Relaxed structures: R-3m KNdS2(10-14) on Pm-3m SrTiO3(100)

2 cells of KNdS2(10-14) on 5 of SrTiO3(100), with [20-2-1] along [012]; the film is strained by +4.6% and −0.1% in the plane and −0.7% along its normal. The learned potential PET-MAD placed the film on the substrate, for up to three pairs of terminations. DFT then relaxed up to 6 Å on each side of the interface, with the rest of the substrate held and the rest of the film rigid, and the same atoms of each slab alone.

The interface (12 K, 12 Nd, 75 O, 24 S, 25 Sr and 25 Ti atoms), relaxed in r2SCAN+rVV10:
173
Lattice="3.902 7.804 0 -7.804 3.902 0 0 0 50.4" pbc="T T F"
O -1.954 1.948 7.486
O -5.856 5.85 7.486
O -1.954 5.85 7.486
O 1.948 5.85 7.486
O -1.954 9.752 7.486
Sr -7.8 3.904 7.695
Sr -3.898 3.904 7.695
Sr 0.004 3.904 7.695
Sr -3.898 7.806 7.695
Sr 0.004 7.806 7.695
O -0.001 1.949 9.433
Ti -1.95 1.952 9.387
O -5.854 3.9 9.432
O -1.952 3.9 9.432
O 1.95 3.9 9.432
Ti -5.852 5.854 9.387
O -3.903 5.851 9.433
Ti -1.95 5.854 9.387
O -0.001 5.851 9.433
Ti 1.952 5.854 9.387
O -1.952 7.802 9.432
O 1.95 7.802 9.432
O -3.903 9.753 9.433
Ti -1.95 9.756 9.387
O -0.001 9.753 9.433
O -1.952 1.949 11.398
Sr -7.802 3.903 11.44
Sr -3.9 3.903 11.44
Sr 0.002 3.903 11.44
O -5.854 5.851 11.398
O -1.952 5.851 11.398
O 1.95 5.851 11.398
Sr -3.9 7.805 11.44
Sr 0.002 7.805 11.44
O -1.952 9.753 11.398
O -3.902 1.951 13.333
Ti -1.951 1.951 13.333
O 0 1.951 13.333
O -5.853 3.902 13.333
O -1.951 3.902 13.333
O 1.951 3.902 13.333
Ti -5.853 5.853 13.333
O -3.902 5.853 13.333
Ti -1.951 5.853 13.333
O 0 5.853 13.333
Ti 1.951 5.853 13.333
O -1.951 7.804 13.333
O 1.951 7.804 13.333
O -3.902 9.755 13.333
Ti -1.951 9.755 13.333
Sr 0 0 15.284
O -1.951 1.951 15.284
Sr -3.902 3.902 15.284
Sr 0 3.902 15.284
O -5.853 5.853 15.284
O -1.951 5.853 15.284
O 1.951 5.853 15.284
Sr -3.902 7.804 15.284
Sr 0 7.804 15.284
O -1.951 9.755 15.284
O -3.902 1.951 17.235
Ti -1.951 1.951 17.235
O 0 1.951 17.235
O -5.853 3.902 17.235
O -1.951 3.902 17.235
O 1.951 3.902 17.235
Ti -5.853 5.853 17.235
O -3.902 5.853 17.235
Ti -1.951 5.853 17.235
O 0 5.853 17.235
Ti 1.951 5.853 17.235
O -1.951 7.804 17.235
O 1.951 7.804 17.235
O -3.902 9.755 17.235
Ti -1.951 9.755 17.235
Sr 0 0 19.186
O -1.951 1.951 19.186
Sr -3.902 3.902 19.186
Sr 0 3.902 19.186
O -5.853 5.853 19.186
O -1.951 5.853 19.186
O 1.951 5.853 19.186
Sr -3.902 7.804 19.186
Sr 0 7.804 19.186
O -1.951 9.755 19.186
O -1.956 7.809 21.029
O -3.881 1.947 21.12
O 0.002 1.955 21.137
O -5.854 3.887 21.147
O 0.005 5.825 21.052
Ti -1.96 5.869 21.079
Ti 1.921 5.886 21.091
O 1.96 7.791 21.088
Ti -1.979 9.742 21.132
Ti -1.98 1.964 21.151
O -1.936 3.895 21.217
Ti -5.88 5.842 21.174
O -3.885 5.826 21.15
O -5.827 7.805 21.156
O -3.897 9.75 21.206
O -1.849 6.081 23.007
O -1.944 1.779 23.139
Sr 0.066 3.88 23.077
O -5.878 5.839 23.116
O 1.793 5.915 23.078
Sr -3.97 7.739 23.074
O -1.797 9.656 23.09
Sr -0.014 0.082 23.193
Sr -4.033 3.901 23.16
Sr 0.018 7.903 23.195
O -1.911 3.944 24.565
O -3.941 9.64 24.667
Ti -1.942 5.932 24.788
O -3.822 5.803 24.921
Ti 1.861 5.894 24.893
Ti -1.958 2.216 25.033
O -5.905 3.757 25.001
Ti -2.185 9.725 24.952
O 0.007 5.79 25.053
O -5.828 7.767 25.125
O -1.898 7.766 25.092
O 0.041 1.856 25.199
Ti -5.814 5.908 25.204
O -3.788 2.014 25.304
O 2.161 7.671 25.278
Nd -0.453 0.485 27.351
S -1.585 3.14 27.481
S -5.522 5.395 27.558
Nd -4.235 2.538 27.671
S -3.105 9.644 27.666
K 1.227 4.471 27.772
K -2.504 6.632 27.77
S 0.599 7.652 27.932
S -0.403 0.535 30.348
S -4.327 2.55 30.498
K -1.28 3.702 30.634
Nd -3.227 9.618 30.639
K -5.218 5.688 30.667
Nd 0.715 7.662 30.65
S 1.791 4.949 30.799
S -2.15 6.92 30.808
S 0.639 7.604 33.487
S -3.263 9.555 33.487
K -0.195 1.005 33.632
K -4.097 2.956 33.632
Nd 1.754 4.907 33.632
Nd -2.148 6.858 33.632
S -1.03 4.16 33.779
S -4.932 6.111 33.779
S 1.7 4.849 36.479
S -2.202 6.8 36.479
Nd -1.087 4.103 36.624
Nd -4.989 6.054 36.624
K 0.866 8.005 36.624
K -3.036 9.956 36.624
S 0.031 1.405 36.771
S -3.871 3.357 36.771
S -1.119 4.006 39.54
S -5.021 5.957 39.54
Nd -0.032 1.311 39.687
Nd -3.934 3.262 39.687
K 1.897 5.174 39.671
K -2.005 7.125 39.671
S 1.029 8.311 39.776
S -2.873 10.262 39.776
S -0.114 1.144 42.537
S -4.016 3.095 42.537
Nd 0.943 8.139 42.565
Nd -2.96 10.09 42.565
K -0.954 4.348 42.755
S 2.088 5.558 42.821
K -4.856 6.299 42.755
S -1.814 7.509 42.821

The strained slab of R-3m KNdS2(10-14) alone (12 K, 12 Nd and 24 S atoms), relaxed in r2SCAN+rVV10:
48
Lattice="3.902 7.804 0 -7.804 3.902 0 0 0 28.8" pbc="T T F"
S -1.543 3.243 6.795
K 1.527 4.508 6.791
S -5.445 5.194 6.795
K -2.374 6.46 6.79
Nd -0.381 0.688 7.103
Nd -4.283 2.64 7.103
S 0.693 7.716 7.07
S -3.209 9.667 7.07
S -0.468 0.514 9.813
S -4.37 2.465 9.813
K -1.31 3.702 9.902
K -5.212 5.653 9.902
Nd 0.607 7.542 9.886
Nd -3.295 9.493 9.886
S 1.719 4.888 10.038
S -2.183 6.839 10.038
S 0.568 7.496 12.755
S -3.334 9.447 12.755
K -0.266 0.897 12.9
K -4.168 2.848 12.9
Nd 1.683 4.799 12.9
Nd -2.219 6.75 12.9
S -1.101 4.053 13.047
S -5.003 6.004 13.047
S 1.63 4.741 15.747
S -2.272 6.692 15.747
Nd -1.158 3.995 15.892
Nd -5.06 5.946 15.892
K 0.795 7.897 15.892
K -3.107 9.848 15.892
S -0.04 1.298 16.039
S -3.942 3.249 16.039
S -1.19 3.898 18.808
S -5.092 5.849 18.808
K 1.827 5.066 18.939
K -2.075 7.017 18.939
Nd -0.103 1.203 18.955
Nd -4.005 3.154 18.955
S 0.958 8.204 19.044
S -2.944 10.155 19.044
S -0.185 1.036 21.805
S -4.087 2.987 21.805
Nd 0.872 8.031 21.833
Nd -3.03 9.982 21.833
K -1.024 4.24 22.023
K -4.926 6.191 22.023
S 2.018 5.45 22.089
S -1.884 7.401 22.089

The interface (12 K, 12 Nd, 75 O, 24 S, 25 Sr and 25 Ti atoms), relaxed in r2SCAN+rVV10:
173
Lattice="3.902 7.804 0 -7.804 3.902 0 0 0 50.4" pbc="T T F"
O -3.856 1.98 7.439
O 0.046 1.979 7.439
O -5.815 3.937 7.433
O -1.913 3.937 7.433
O -3.856 5.881 7.439
O 0.046 5.881 7.439
O -5.815 7.839 7.433
O -1.913 7.839 7.433
O 1.989 7.839 7.433
O -3.856 9.783 7.439
Ti -2.012 1.904 7.527
Ti -5.914 5.806 7.527
Ti -2.012 5.806 7.527
Ti 1.89 5.806 7.527
Ti -2.012 9.708 7.527
Sr -3.937 3.886 9.267
Sr -0.035 3.886 9.267
Sr -3.937 7.787 9.267
Sr -0.035 7.787 9.267
Sr 3.867 7.787 9.267
O -1.932 1.957 9.367
O -5.834 5.859 9.367
O -1.932 5.859 9.367
O 1.97 5.859 9.367
O -1.932 9.761 9.367
Ti -1.994 1.948 11.335
O -3.88 1.952 11.317
O 0.022 1.952 11.317
O -5.825 3.902 11.318
O -1.923 3.902 11.318
Ti -5.896 5.85 11.335
Ti -1.994 5.85 11.335
Ti 1.908 5.85 11.335
O -3.88 5.854 11.317
O 0.022 5.854 11.317
O -5.825 7.804 11.318
O -1.923 7.804 11.318
O 1.979 7.804 11.318
O -3.88 9.756 11.317
Ti -1.994 9.752 11.335
Sr 0 0 13.257
O -1.951 1.951 13.257
Sr -3.902 3.902 13.257
Sr 0 3.902 13.257
O -5.853 5.853 13.257
O -1.951 5.853 13.257
O 1.951 5.853 13.257
Sr -3.902 7.804 13.257
Sr 0 7.804 13.257
O -1.951 9.755 13.257
O -3.902 1.951 15.208
Ti -1.951 1.951 15.208
O 0 1.951 15.208
O -5.853 3.902 15.208
O -1.951 3.902 15.208
O 1.951 3.902 15.208
Ti -5.853 5.853 15.208
O -3.902 5.853 15.208
Ti -1.951 5.853 15.208
O 0 5.853 15.208
Ti 1.951 5.853 15.208
O -1.951 7.804 15.208
O 1.951 7.804 15.208
O -3.902 9.755 15.208
Ti -1.951 9.755 15.208
Sr 0 0 17.159
O -1.951 1.951 17.159
Sr -3.902 3.902 17.159
Sr 0 3.902 17.159
O -5.853 5.853 17.159
O -1.951 5.853 17.159
O 1.951 5.853 17.159
Sr -3.902 7.804 17.159
Sr 0 7.804 17.159
O -1.951 9.755 17.159
O -3.902 1.951 19.11
Ti -1.951 1.951 19.11
O 0 1.951 19.11
O -5.853 3.902 19.11
O -1.951 3.902 19.11
O 1.951 3.902 19.11
Ti -5.853 5.853 19.11
O -3.902 5.853 19.11
Ti -1.951 5.853 19.11
O 0 5.853 19.11
Ti 1.951 5.853 19.11
O -1.951 7.804 19.11
O 1.951 7.804 19.11
O -3.902 9.755 19.11
Ti -1.951 9.755 19.11
Sr -3.913 3.912 21.028
Sr 0.015 3.94 21.017
O -1.991 5.823 21.021
O 1.963 5.846 21.027
Sr -3.896 7.809 21.021
Sr -0.02 7.788 21.02
O -1.923 9.775 21.015
Sr -3.906 11.659 21.02
O -1.933 1.957 21.107
O -5.868 5.861 21.112
O 0.036 5.827 22.856
O -1.963 7.805 22.877
O -3.936 9.76 22.899
Ti -1.953 1.989 23.005
O -5.87 3.886 22.966
O -1.947 3.907 23.025
Ti -2.006 9.741 23.038
O -0.014 1.949 23.134
O -3.895 1.964 23.076
Ti -5.869 5.801 23.055
O -3.911 5.825 23.125
Ti 1.943 5.844 23.085
Ti -1.897 5.865 23.051
O -5.831 7.745 23.13
O 1.928 7.853 23.1
Sr -3.93 3.883 24.791
Sr 0.047 3.953 24.82
Sr -3.838 7.688 24.79
Sr 3.814 7.744 24.821
Sr -0.018 7.939 24.808
O 1.938 5.867 24.925
O -1.673 6.026 24.853
O -2.143 9.649 24.868
O -2.007 2.196 25.244
O -5.893 5.523 25.175
S -3.159 5.49 27.489
Nd -2.011 2.681 27.581
Nd -5.873 5.106 27.59
S 0.716 3.682 27.69
S 3.097 7.918 27.794
S -0.856 9.875 27.756
K -0.174 6.598 27.887
K -3.931 8.857 27.879
S -2.005 2.759 30.497
S -5.903 4.769 30.489
Nd -0.881 9.907 30.64
K 1.018 4.001 30.747
K -2.869 5.928 30.659
Nd 3.026 7.945 30.688
S 0.204 7.195 30.837
S -3.696 9.144 30.843
S 2.975 7.888 33.517
S -0.927 9.839 33.517
K -1.761 3.239 33.662
K -5.663 5.19 33.662
Nd 0.188 7.142 33.662
Nd -3.714 9.093 33.662
S 1.306 4.444 33.809
S -2.596 6.395 33.809
S 0.135 7.084 36.509
S -3.767 9.035 36.509
K -0.7 0.484 36.654
K -4.602 2.435 36.654
Nd 1.249 4.387 36.654
Nd -2.653 6.338 36.654
S -1.535 3.64 36.801
S -5.437 5.591 36.801
S 1.217 4.29 39.57
S -2.685 6.241 39.57
Nd -1.598 3.546 39.717
Nd -5.5 5.497 39.717
K 0.331 7.409 39.701
K -3.571 9.36 39.701
S -0.537 0.791 39.806
S -4.439 2.742 39.806
Nd -0.623 0.618 42.595
Nd -4.525 2.569 42.595
S -1.68 3.379 42.567
S -5.582 5.33 42.567
K 1.382 4.631 42.785
K -2.52 6.582 42.785
S 0.522 7.792 42.851
S -3.38 9.743 42.851
